Relaxed crystal structures

Ca3RhN3 (P63/m), relaxed in PBEsol:
{"group": "P6_3/m", "cell": {"a": 7.234, "c": 4.905}, "sites": [["Ca", "6h", 0.3611, 0.094, 0.25], ["Rh", "2c", "1/3", "2/3", 0.25], ["N", "6h", 0.0981, 0.7116, 0.25]]}

Ba3RhN3 (Cmcm), relaxed in PBEsol:
{"group": "Cmcm", "cell": {"a": 8.998, "b": 11.057, "c": 5.72}, "sites": [["Ba", "4c", 0, 0.6097, 0.25], ["Ba", "8g", 0.2983, 0.3802, 0.25], ["Rh", "4c", 0, 0.2024, 0.25], ["N", "4c", 0, 0.3749, 0.25], ["N", "8g", 0.1902, 0.1331, 0.25]]}

Ba3NbN3 (P63/m), relaxed in PBEsol:
{"group": "P6_3/m", "cell": {"a": 8.193, "c": 5.726}, "sites": [["Ba", "6h", 0.36, 0.1122, 0.25], ["Nb", "2c", "1/3", "2/3", 0.25], ["N", "6h", 0.1366, 0.7308, 0.25]]}

Sr3TcN3 (Cmcm), relaxed in PBEsol:
{"group": "Cmcm", "cell": {"a": 8.797, "b": 10.71, "c": 5.378}, "sites": [["Sr", "4c", 0, 0.6072, 0.25], ["Sr", "8g", 0.2913, 0.3818, 0.25], ["Tc", "4c", 0, 0.1937, 0.25], ["N", "4c", 0, 0.3721, 0.25], ["N", "8g", 0.1939, 0.1277, 0.25]]}
